Relaxed surfaces of HgTe4Se4Ta28 (P-42m)

Miller indices refer to the conventional cell with roughly a = 6.7 Å, c = 17.5 Å. A slab's termination, or an adsorbate's site, needn't be the most stable one. Unless it was free, the lattice is the bulk crystal's, which may come from another functional.

A (001) slab (2 Hg, 8 Se, 56 Ta and 8 Te atoms), relaxed in r2SCAN+rVV10:
74
Lattice="9.5276 0 0 0 9.5276 0 0 0 31.9478" pbc="T T F"
Hg 0 0 7.008
Te 2.386 0 9.59
Te 7.142 0 9.59
Te 2.382 4.764 9.582
Te 7.146 4.764 9.582
Se 0 2.379 9.995
Se 4.764 2.382 10.005
Se 0 7.148 9.995
Se 4.764 7.146 10.005
Ta 0 0 11.192
Ta 4.764 0 11.195
Ta 2.38 2.381 11.187
Ta 7.148 2.381 11.187
Ta 0 4.764 11.184
Ta 4.764 4.764 11.187
Ta 2.38 7.146 11.187
Ta 7.148 7.146 11.187
Ta 2.383 0 12.759
Ta 7.144 0 12.759
Ta 0 2.383 12.798
Ta 4.764 2.383 12.802
Ta 2.381 4.764 12.757
Ta 7.146 4.764 12.757
Ta 0 7.145 12.798
Ta 4.764 7.144 12.802
Ta 0 0 14.353
Ta 4.764 0 14.356
Ta 2.381 2.382 14.355
Ta 7.147 2.382 14.355
Ta 0 4.764 14.353
Ta 4.764 4.764 14.356
Ta 2.381 7.145 14.355
Ta 7.147 7.145 14.355
Ta 2.381 0 15.982
Ta 7.146 0 15.982
Ta 0 2.382 15.965
Ta 4.764 2.383 15.965
Ta 2.381 4.764 15.983
Ta 7.146 4.764 15.983
Ta 0 7.145 15.965
Ta 4.764 7.145 15.965
Ta 0 0 17.592
Ta 4.764 0 17.592
Ta 2.382 2.383 17.593
Ta 7.146 2.383 17.593
Ta 0 4.764 17.595
Ta 4.764 4.764 17.594
Ta 2.382 7.145 17.593
Ta 7.146 7.145 17.593
Ta 2.381 0 19.146
Ta 7.147 0 19.146
Ta 2.381 4.764 19.15
Ta 7.146 4.764 19.15
Ta 0 2.382 19.191
Ta 4.764 2.381 19.189
Ta 0 7.145 19.191
Ta 4.764 7.147 19.189
Ta 0 0 20.761
Ta 4.764 0 20.752
Ta 2.382 2.384 20.761
Ta 7.145 2.384 20.761
Ta 0 4.764 20.763
Ta 4.764 4.764 20.756
Ta 2.382 7.144 20.761
Ta 7.145 7.144 20.761
Se 2.382 0 21.943
Se 7.146 0 21.943
Se 2.384 4.764 21.952
Se 7.143 4.764 21.952
Te 0 2.382 22.366
Te 4.764 2.378 22.358
Te 0 7.145 22.366
Te 4.764 7.15 22.358
Hg 4.764 4.764 24.94

A (110) slab (3 Hg, 12 Se, 84 Ta and 12 Te atoms), relaxed in r2SCAN+rVV10 with the first 37 atoms held:
111
Lattice="9.5276 0 0 0 17.0478 0 0 0 26.8334" pbc="T T F"
Te 4.764 2.135 12.214
Ta 2.382 3.729 12.238
Ta 7.146 3.729 12.238
Ta 0 5.312 12.24
Ta 4.764 5.312 12.236
Ta 2.382 6.903 12.238
Ta 7.146 6.903 12.238
Ta 0 8.534 12.236
Ta 4.764 8.534 12.239
Ta 2.382 10.145 12.238
Ta 7.146 10.145 12.238
Ta 0 11.695 12.235
Ta 4.764 11.695 12.24
Ta 2.382 13.318 12.238
Ta 7.146 13.318 12.238
Se 0 14.498 12.235
Se 4.764 14.498 12.24
Te 0 2.135 12.262
Hg 4.764 0 14.62
Se 2.385 2.55 14.62
Se 7.143 2.55 14.62
Ta 4.764 3.732 14.62
Ta 0 3.751 14.62
Ta 2.385 5.353 14.62
Ta 7.143 5.353 14.62
Ta 0 6.903 14.62
Ta 4.764 6.9 14.62
Ta 2.383 8.514 14.62
Ta 7.144 8.514 14.62
Ta 0 10.145 14.62
Ta 4.764 10.148 14.62
Ta 2.38 11.736 14.62
Ta 7.148 11.736 14.62
Ta 0 13.296 14.62
Ta 4.764 13.316 14.62
Te 2.358 14.913 14.62
Te 7.17 14.913 14.62
Te 0 2.806 6.681
Te 4.764 2.832 6.662
Se 4.764 14.037 6.946
Se 0 14.089 6.981
Ta 2.38 3.987 7.576
Ta 7.147 3.987 7.576
Ta 0 5.501 7.592
Ta 4.764 5.518 7.581
Ta 0 11.544 7.585
Ta 4.764 11.517 7.576
Ta 2.377 13.133 7.598
Ta 7.151 13.133 7.598
Ta 2.376 6.961 7.669
Ta 7.151 6.961 7.669
Ta 0 8.536 7.688
Ta 4.764 8.535 7.681
Ta 2.376 10.114 7.668
Ta 7.152 10.114 7.668
Hg 0 0.229 9.134
Se 2.404 2.525 9.74
Se 7.123 2.525 9.74
Ta 0 3.682 9.739
Ta 4.764 3.745 9.737
Ta 4.764 13.324 9.773
Ta 0 13.356 9.768
Te 2.4 14.957 9.765
Te 7.127 14.957 9.765
Ta 2.379 5.357 9.907
Ta 7.149 5.357 9.907
Ta 2.379 8.531 9.948
Ta 7.148 8.531 9.948
Ta 2.384 11.741 9.897
Ta 7.144 11.741 9.897
Ta 0 6.925 9.962
Ta 4.764 6.936 9.963
Ta 0 10.132 9.96
Ta 4.764 10.124 9.963
Ta 2.382 6.924 16.898
Ta 7.145 6.924 16.898
Ta 0 8.521 16.911
Ta 4.764 8.522 16.908
Ta 2.381 10.121 16.895
Ta 7.147 10.121 16.895
Ta 4.764 11.699 16.95
Ta 0 5.302 16.969
Ta 4.764 5.312 16.976
Ta 0 11.703 16.956
Te 0 2.095 17.071
Te 4.764 2.117 17.142
Ta 2.383 3.707 17.089
Ta 7.145 3.707 17.089
Ta 2.384 13.338 17.1
Ta 7.144 13.338 17.1
Se 0 14.549 17.118
Se 4.764 14.544 17.11
Ta 0 6.935 19.191
Ta 4.764 6.956 19.195
Ta 2.375 8.524 19.171
Ta 7.153 8.524 19.171
Ta 0 10.108 19.186
Ta 4.764 10.094 19.188
Ta 0 3.898 19.271
Ta 4.764 3.952 19.3
Ta 2.372 5.532 19.282
Ta 7.156 5.532 19.282
Ta 2.379 11.552 19.267
Ta 7.148 11.552 19.267
Ta 0 13.088 19.285
Ta 4.764 13.066 19.276
Se 2.395 3.011 19.918
Se 7.133 3.011 19.918
Hg 0 0.133 19.954
Te 2.392 14.241 20.181
Te 7.136 14.241 20.181

A (001) slab (1 Hg, 4 Se, 28 Ta and 4 Te atoms), relaxed in r2SCAN+rVV10 with the first 16 atoms held:
37
Lattice="6.737 0 0 0 6.737 0 0 0 29.8128" pbc="T T F"
Ta 0 0 12.215
Ta 3.369 0 12.218
Ta 0 3.369 12.218
Ta 3.369 3.369 12.218
Ta 1.683 1.683 13.849
Ta 5.054 1.683 13.829
Ta 1.683 5.054 13.829
Ta 5.054 5.054 13.849
Ta 0 0 15.463
Ta 3.369 0 15.46
Ta 0 3.369 15.46
Ta 3.369 3.369 15.46
Ta 1.682 1.682 17.01
Ta 5.055 5.055 17.01
Ta 5.051 1.686 17.051
Ta 1.686 5.051 17.051
Te 1.684 1.684 7.448
Te 5.053 5.053 7.448
Se 5.053 1.684 7.864
Se 1.684 5.053 7.864
Ta 0 0 9.043
Ta 3.369 0 9.044
Ta 0 3.369 9.044
Ta 3.369 3.369 9.045
Ta 1.684 1.684 10.619
Ta 5.053 5.053 10.619
Ta 5.053 1.684 10.661
Ta 1.684 5.053 10.661
Ta 0 0 18.626
Ta 3.369 0 18.631
Ta 0 3.369 18.631
Ta 3.369 3.369 18.623
Se 1.682 1.682 19.812
Se 5.055 5.055 19.812
Te 5.05 1.687 20.222
Te 1.687 5.05 20.222
Hg 0 0 22.808

A (111) slab (3 Hg, 12 Se, 84 Ta and 12 Te atoms), relaxed in r2SCAN+rVV10 with the first 49 atoms held:
111
Lattice="9.5276 0 0 4.7638 17.7009 0 0 0 29.5881" pbc="T T F"
Se 7.143 17.593 12.038
Se 11.912 17.593 12.038
Ta 4.764 9.341 12.202
Ta 9.528 9.339 12.208
Ta 4.764 1.049 12.361
Ta 9.528 1.03 12.356
Ta 7.146 10.904 12.642
Ta 11.909 10.904 12.642
Ta 2.379 2.592 12.792
Ta 7.148 2.592 12.792
Se 4.764 12.04 12.957
Se 9.528 12.039 12.962
Ta 4.764 4.084 13.209
Ta 9.528 4.081 13.209
Ta 2.381 5.636 13.643
Ta 7.147 5.636 13.643
Ta 4.764 7.206 14.082
Ta 9.528 7.209 14.083
Te 4.764 16.545 14.243
Te 9.528 16.558 14.197
Ta 2.384 8.738 14.51
Ta 7.144 8.738 14.51
Ta 2.382 0.387 14.649
Ta 7.146 0.387 14.649
Ta 4.764 10.242 14.93
Ta 9.528 10.26 14.935
Ta 4.764 1.912 15.073
Ta 9.528 1.911 15.077
Te 7.122 11.798 15.365
Te 11.933 11.798 15.365
Ta 2.382 3.443 15.504
Ta 7.146 3.443 15.504
Ta 4.764 5.014 15.944
Ta 9.528 5.014 15.941
Hg 9.528 13.855 15.94
Ta 2.382 6.565 16.376
Ta 7.146 6.565 16.376
Se 7.148 16.311 16.626
Se 11.907 16.311 16.626
Ta 4.764 8.057 16.796
Ta 9.528 8.059 16.791
Ta 9.528 17.449 16.944
Ta 4.764 17.468 16.949
Ta 7.146 9.622 17.23
Ta 11.909 9.622 17.23
Ta 2.385 1.31 17.38
Ta 7.143 1.31 17.38
Se 9.528 10.758 17.545
Se 4.764 10.757 17.55
Se 2.382 1.778 7.057
Se 7.146 1.778 7.057
Ta 4.764 2.484 7.924
Ta 9.528 2.506 7.911
Ta 2.385 4.031 8.351
Ta 7.143 4.031 8.351
Ta 4.764 5.364 8.814
Ta 9.528 5.373 8.813
Ta 2.388 6.889 9.258
Ta 7.14 6.889 9.258
Te 4.764 0.148 9.529
Te 9.528 0.166 9.512
Ta 4.764 8.419 9.649
Ta 9.528 8.405 9.645
Te 7.17 12.662 9.828
Te 11.886 12.662 9.828
Ta 2.378 1.687 9.974
Ta 7.15 1.687 9.974
Ta 7.141 9.839 9.98
Ta 11.914 9.839 9.98
Ta 4.764 11.343 10.414
Ta 9.528 11.303 10.414
Ta 4.764 3.188 10.52
Ta 9.528 3.195 10.515
Ta 2.381 4.731 11.022
Ta 7.146 4.731 11.022
Hg 4.764 14.922 11.185
Ta 4.764 6.27 11.429
Ta 9.528 6.27 11.431
Ta 2.383 7.8 11.875
Ta 7.144 7.8 11.875
Ta 4.764 2.847 17.714
Ta 9.528 2.853 17.713
Ta 2.384 4.38 18.16
Ta 7.144 4.38 18.16
Ta 4.764 5.925 18.567
Ta 9.528 5.921 18.563
Ta 2.381 7.463 19.063
Ta 7.147 7.463 19.063
Ta 7.148 17.032 19.161
Ta 11.907 17.032 19.161
Ta 4.764 0.798 19.61
Ta 9.528 0.815 19.617
Ta 4.764 8.972 19.615
Ta 9.528 8.96 19.608
Te 9.528 15.64 19.616
Te 4.764 15.663 19.65
Ta 2.387 2.24 19.942
Ta 7.14 2.24 19.942
Te 7.152 10.513 20.059
Te 11.903 10.513 20.059
Ta 4.764 3.767 20.329
Ta 9.528 3.765 20.33
Ta 2.387 5.291 20.773
Ta 7.141 5.291 20.773
Ta 4.764 6.64 21.236
Ta 9.528 6.62 21.236
Hg 4.764 12.673 21.641
Ta 2.387 8.174 21.657
Ta 7.141 8.174 21.657
Se 4.764 8.915 22.513
Se 9.528 8.875 22.522

A (112) slab (3 Hg, 12 Se, 84 Ta and 12 Te atoms), relaxed in r2SCAN+rVV10 with the first 62 atoms held:
111
Lattice="9.5276 0 0 0 19.5295 0 0 0 31.1272" pbc="T T F"
Ta 0 18.139 12.185
Ta 4.764 18.156 12.195
Ta 0 3.963 12.45
Ta 4.764 3.964 12.447
Ta 0 9.283 12.693
Ta 4.764 9.299 12.702
Ta 2.379 0.025 12.976
Ta 7.148 0.025 12.976
Ta 2.382 5.369 13.234
Ta 7.146 5.369 13.234
Te 2.358 10.694 13.481
Te 7.17 10.694 13.481
Te 0 15.571 13.506
Te 4.764 15.595 13.464
Ta 0 1.375 13.731
Ta 4.764 1.378 13.732
Ta 0 6.721 13.993
Ta 4.764 6.724 13.988
Ta 2.382 16.975 14.263
Ta 7.146 16.975 14.263
Ta 2.381 2.784 14.518
Ta 7.147 2.784 14.518
Hg 4.764 12.557 14.523
Ta 2.382 8.14 14.783
Ta 7.146 8.14 14.783
Ta 0 18.356 15.037
Ta 4.764 18.358 15.033
Ta 0 4.21 15.315
Ta 4.764 4.208 15.314
Se 0 9.168 15.36
Se 4.764 9.171 15.356
Ta 2.382 0.216 15.811
Ta 7.146 0.216 15.811
Se 2.385 14.783 15.767
Se 7.143 14.783 15.767
Ta 2.384 5.596 16.09
Ta 7.144 5.596 16.09
Ta 4.764 15.815 16.344
Ta 0 15.832 16.353
Ta 0 1.64 16.606
Ta 4.764 1.639 16.608
Ta 0 6.975 16.86
Ta 4.764 6.959 16.851
Ta 2.385 17.23 17.134
Ta 7.143 17.23 17.134
Ta 2.382 3.045 17.393
Ta 7.146 3.045 17.393
Te 2.406 8.37 17.64
Te 7.122 8.37 17.64
Te 0 13.271 17.623
Te 4.764 13.247 17.664
Ta 0 18.583 17.89
Ta 4.764 18.581 17.889
Ta 0 4.4 18.147
Ta 4.764 4.397 18.151
Ta 2.382 14.651 18.421
Ta 7.146 14.651 18.421
Ta 2.383 0.46 18.676
Ta 7.144 0.46 18.676
Hg 0 10.233 18.681
Ta 2.382 5.816 18.941
Ta 7.146 5.816 18.941
Se 2.382 0.637 7.202
Se 7.146 0.637 7.202
Ta 0 1.135 8.206
Ta 4.764 1.126 8.206
Ta 2.383 2.53 8.981
Ta 7.145 2.53 8.981
Te 0 18.017 9.211
Te 4.764 18.014 9.218
Ta 0 3.721 9.728
Ta 4.764 3.715 9.727
Ta 2.379 19.391 10.017
Ta 7.148 19.391 10.017
Hg 0 14.483 10.192
Ta 2.386 5.125 10.529
Ta 7.141 5.125 10.529
Ta 0 1.187 10.897
Ta 4.764 1.186 10.897
Ta 0 6.559 11.285
Ta 4.764 6.572 11.288
Se 2.377 17.168 11.553
Se 7.15 17.168 11.553
Ta 2.382 2.563 11.739
Ta 7.146 2.563 11.739
Ta 2.382 7.893 12.02
Ta 7.146 7.893 12.02
Ta 0 16.05 19.108
Ta 4.764 16.049 19.107
Ta 0 1.862 19.385
Ta 4.764 1.86 19.387
Se 0 6.792 19.569
Se 4.764 6.778 19.574
Ta 2.384 17.391 19.836
Ta 7.144 17.391 19.836
Ta 2.382 3.238 20.226
Ta 7.146 3.238 20.226
Ta 0 18.829 20.597
Ta 4.764 18.826 20.6
Ta 0 4.561 21.103
Ta 4.764 4.561 21.111
Ta 2.382 0.704 21.396
Ta 7.145 0.704 21.396
Te 2.379 5.939 21.912
Te 7.149 5.939 21.912
Ta 0 1.895 22.143
Ta 4.764 1.897 22.145
Ta 2.383 3.294 22.917
Ta 7.145 3.294 22.917
Se 0 3.785 23.923
Se 4.764 3.79 23.924

A (210) slab (4 Hg, 16 Se, 112 Ta and 16 Te atoms), relaxed in r2SCAN+rVV10 with the first 47 atoms held:
148
Lattice="15.0644 0 0 0 17.0478 0 0 0 26.9818" pbc="T T F"
Te 14.334 2.135 11.984
Se 6.778 2.55 11.98
Ta 14.313 5.312 11.978
Ta 6.778 5.353 11.979
Ta 6.779 8.514 11.978
Ta 14.31 8.534 11.977
Ta 6.78 11.736 11.975
Ta 14.309 11.695 11.976
Se 14.309 14.498 11.976
Te 6.787 14.913 11.954
Ta 9.039 3.729 12.73
Ta 1.506 3.751 12.73
Ta 1.506 6.903 12.73
Ta 9.039 6.903 12.73
Ta 1.506 10.145 12.73
Ta 9.039 10.145 12.73
Ta 1.506 13.296 12.73
Ta 9.039 13.318 12.73
Te 3.743 2.135 13.476
Se 11.299 2.55 13.481
Ta 3.764 5.312 13.483
Ta 11.299 5.353 13.481
Ta 3.767 8.534 13.484
Ta 11.299 8.514 13.482
Ta 3.769 11.695 13.484
Ta 11.298 11.736 13.485
Se 3.769 14.498 13.484
Te 11.291 14.913 13.506
Hg 6.026 0 14.237
Ta 6.026 3.732 14.237
Ta 13.558 3.729 14.237
Ta 6.026 6.9 14.237
Ta 13.558 6.903 14.237
Ta 6.026 10.148 14.237
Ta 13.558 10.145 14.237
Ta 6.026 13.316 14.237
Ta 13.558 13.318 14.237
Te 8.308 2.135 14.997
Se 0.752 2.55 14.992
Ta 8.287 5.312 14.99
Ta 0.752 5.353 14.992
Ta 0.753 8.514 14.991
Ta 8.284 8.534 14.989
Ta 0.754 11.736 14.988
Ta 8.283 11.695 14.989
Se 8.283 14.498 14.989
Te 0.761 14.913 14.967
Te 0.877 2.949 6.829
Se 0.994 13.869 7.043
Ta 0.663 5.544 7.74
Ta 0.585 11.466 7.717
Hg 3.139 17.009 7.695
Ta 0.626 8.535 7.81
Te 5.576 2.829 8.161
Ta 3.02 3.958 8.294
Ta 3.065 13.11 8.315
Ta 10.495 4.263 8.388
Ta 2.942 6.966 8.376
Ta 10.499 10.025 8.45
Ta 2.929 10.106 8.368
Ta 10.379 12.761 8.388
Ta 10.488 6.995 8.452
Se 5.48 14.06 8.484
Te 12.706 14.436 8.482
Se 12.742 2.837 8.717
Ta 5.217 5.514 9.036
Ta 12.818 5.534 9.006
Ta 12.851 8.534 8.958
Ta 5.253 11.499 9.024
Ta 12.779 11.552 8.996
Ta 5.202 8.529 9.066
Ta 15.028 3.718 9.582
Ta 15.037 13.306 9.59
Ta 7.54 4.015 9.748
Ta 7.522 6.942 9.742
Ta 7.538 10.104 9.742
Ta 7.547 13.085 9.742
Ta 0.01 6.941 9.901
Ta 15.061 10.106 9.905
Te 9.726 2.299 10.321
Se 2.306 2.543 10.356
Se 9.746 14.397 10.376
Te 2.292 14.879 10.396
Ta 2.258 5.35 10.508
Ta 2.263 11.746 10.495
Ta 9.817 5.406 10.574
Ta 2.292 8.535 10.557
Ta 9.826 8.51 10.573
Ta 9.815 11.604 10.586
Hg 12.057 16.921 10.8
Ta 12.07 3.682 11.185
Ta 4.548 3.767 11.174
Ta 4.56 13.313 11.176
Ta 12.054 13.369 11.163
Ta 4.517 6.937 11.299
Ta 12.086 6.917 11.28
Ta 4.527 10.113 11.296
Ta 12.08 10.122 11.284
Ta 2.984 6.925 15.685
Ta 10.539 6.939 15.671
Ta 2.977 10.121 15.689
Ta 10.548 10.107 15.67
Ta 3.013 3.69 15.796
Ta 10.521 3.766 15.787
Ta 3 13.349 15.786
Ta 10.508 13.274 15.813
Ta 5.253 5.437 16.379
Ta 5.242 8.529 16.393
Ta 12.776 8.514 16.41
Ta 5.241 11.634 16.397
Ta 12.805 5.305 16.469
Ta 12.81 11.698 16.453
Te 12.753 2.169 16.584
Se 5.314 2.638 16.583
Se 12.758 14.499 16.607
Te 5.308 14.738 16.673
Ta 0.003 6.935 17.066
Ta 15.051 10.112 17.065
Ta 7.525 3.943 17.205
Ta 7.527 6.937 17.224
Ta 7.534 10.107 17.228
Ta 7.515 13.041 17.212
Ta 0.034 3.717 17.377
Ta 0.041 13.362 17.396
Ta 9.809 5.553 17.947
Ta 9.861 8.521 17.906
Ta 9.843 11.529 17.933
Hg 0.004 16.852 17.897
Ta 2.289 5.48 17.971
Ta 2.214 8.504 18.012
Ta 2.249 11.498 17.966
Se 2.35 14.166 18.278
Te 2.395 2.577 18.423
Se 9.593 2.997 18.497
Ta 4.565 7.01 18.521
Ta 4.581 10.028 18.521
Ta 4.715 4.29 18.583
Ta 12.142 6.949 18.6
Ta 12.132 10.081 18.592
Ta 4.598 12.739 18.607
Ta 12.003 3.953 18.651
Ta 12.053 13.075 18.667
Te 9.515 14.243 18.752
Ta 14.474 5.563 19.245
Ta 14.452 8.515 19.156
Ta 14.411 11.514 19.229
Se 14.069 3.151 19.913
Te 14.142 14.088 20.181

A (210) slab (4 Hg, 16 Se, 112 Ta and 16 Te atoms), relaxed in r2SCAN+rVV10 with the first 56 atoms held:
148
Lattice="15.0644 0 0 0 17.0478 0 0 0 26.2059" pbc="T T F"
Te 9.769 2.135 11.209
Se 2.261 2.55 11.214
Ta 9.79 5.312 11.215
Ta 2.261 5.353 11.214
Ta 2.26 8.514 11.215
Ta 9.793 8.534 11.217
Ta 2.259 11.736 11.218
Ta 9.794 11.695 11.217
Se 9.794 14.498 11.217
Te 2.252 14.913 11.239
Hg 12.052 0 11.969
Ta 4.519 3.729 11.969
Ta 12.052 3.732 11.969
Ta 4.519 6.903 11.969
Ta 12.052 6.9 11.969
Ta 4.519 10.145 11.969
Ta 12.052 10.148 11.969
Ta 4.519 13.318 11.969
Ta 12.052 13.316 11.969
Te 14.334 2.135 12.73
Se 6.778 2.55 12.725
Ta 14.313 5.312 12.723
Ta 6.778 5.353 12.725
Ta 6.779 8.514 12.724
Ta 14.31 8.534 12.722
Ta 6.78 11.736 12.721
Ta 14.309 11.695 12.722
Se 14.309 14.498 12.722
Te 6.787 14.913 12.7
Ta 9.039 3.729 13.476
Ta 1.506 3.751 13.476
Ta 1.506 6.903 13.476
Ta 9.039 6.903 13.476
Ta 1.506 10.145 13.476
Ta 9.039 10.145 13.476
Ta 1.506 13.296 13.476
Ta 9.039 13.318 13.476
Te 3.743 2.135 14.221
Se 11.299 2.55 14.226
Ta 3.764 5.312 14.228
Ta 11.299 5.353 14.226
Ta 3.767 8.534 14.229
Ta 11.299 8.514 14.228
Ta 3.769 11.695 14.23
Ta 11.298 11.736 14.231
Se 3.769 14.498 14.23
Te 11.291 14.913 14.252
Hg 6.026 0 14.982
Ta 6.026 3.732 14.982
Ta 13.558 3.729 14.982
Ta 6.026 6.9 14.982
Ta 13.558 6.903 14.982
Ta 6.026 10.148 14.982
Ta 13.558 10.145 14.982
Ta 6.026 13.316 14.982
Ta 13.558 13.318 14.982
Te 0.836 2.749 7.589
Ta 5.998 4.244 7.636
Ta 13.386 4.241 7.63
Ta 5.852 12.804 7.626
Ta 13.513 12.776 7.614
Te 8.378 14.293 7.584
Ta 5.931 7.005 7.721
Ta 13.447 7.002 7.733
Ta 5.916 10.039 7.729
Ta 13.461 10.029 7.72
Se 8.423 2.98 7.798
Se 0.855 14.052 7.782
Hg 3.015 16.797 8.235
Ta 0.652 5.519 8.265
Ta 8.243 5.567 8.26
Ta 0.689 8.515 8.289
Ta 8.218 8.533 8.286
Ta 0.71 11.476 8.266
Ta 8.184 11.527 8.263
Ta 10.56 3.908 8.994
Ta 2.992 3.97 8.991
Ta 2.994 6.925 8.973
Ta 10.55 6.923 8.986
Ta 3.02 10.133 8.985
Ta 10.528 10.116 8.973
Ta 10.525 13.074 8.997
Ta 3.023 13.159 8.978
Te 5.249 2.283 9.54
Te 12.788 14.75 9.515
Se 12.795 2.608 9.603
Se 5.274 14.423 9.603
Ta 5.284 5.397 9.813
Ta 12.814 5.417 9.836
Ta 5.277 8.517 9.848
Ta 5.278 11.628 9.831
Ta 12.819 11.646 9.81
Ta 12.808 8.528 9.852
Ta 0.007 3.719 10.383
Ta 7.544 3.731 10.406
Ta 0.018 13.326 10.402
Ta 7.552 13.312 10.368
Ta 0.013 6.934 10.54
Ta 7.552 6.941 10.541
Ta 0.021 10.107 10.542
Ta 7.545 10.111 10.541
Ta 8.297 5.332 15.714
Ta 0.77 5.378 15.704
Ta 0.709 8.537 15.688
Ta 8.239 8.514 15.686
Ta 0.76 11.728 15.718
Ta 8.3 11.673 15.702
Te 8.322 2.201 15.805
Se 0.766 2.579 15.802
Se 8.299 14.471 15.799
Te 0.763 14.871 15.777
Ta 3.018 6.966 16.299
Ta 10.56 6.956 16.303
Ta 3.029 10.099 16.306
Ta 10.547 10.082 16.297
Ta 3.057 3.74 16.595
Ta 10.56 3.783 16.592
Ta 3.015 13.289 16.586
Ta 10.58 13.293 16.611
Ta 12.775 5.491 17.245
Ta 5.244 11.579 17.241
Ta 5.217 5.524 17.265
Ta 5.251 8.544 17.264
Ta 12.787 8.514 17.265
Ta 12.749 11.521 17.272
Se 5.32 2.835 17.465
Se 12.841 14.196 17.477
Te 12.826 2.559 17.636
Te 5.29 14.515 17.632
Ta 0.092 4.05 17.896
Ta 7.558 4.015 17.886
Ta 0.083 6.984 17.904
Ta 7.618 6.969 17.903
Ta 0.091 10.094 17.906
Ta 7.61 10.071 17.903
Ta 7.604 13.015 17.889
Ta 0.032 13.053 17.892
Ta 2.408 8.533 18.414
Ta 9.943 8.52 18.416
Ta 2.47 5.578 18.506
Ta 10.023 5.624 18.547
Ta 2.5 11.431 18.542
Ta 9.993 11.461 18.511
Hg 0.119 16.927 18.608
Se 9.584 3.228 19.199
Se 2.077 13.833 19.184
Te 2.17 2.985 19.391
Te 9.675 14.051 19.401
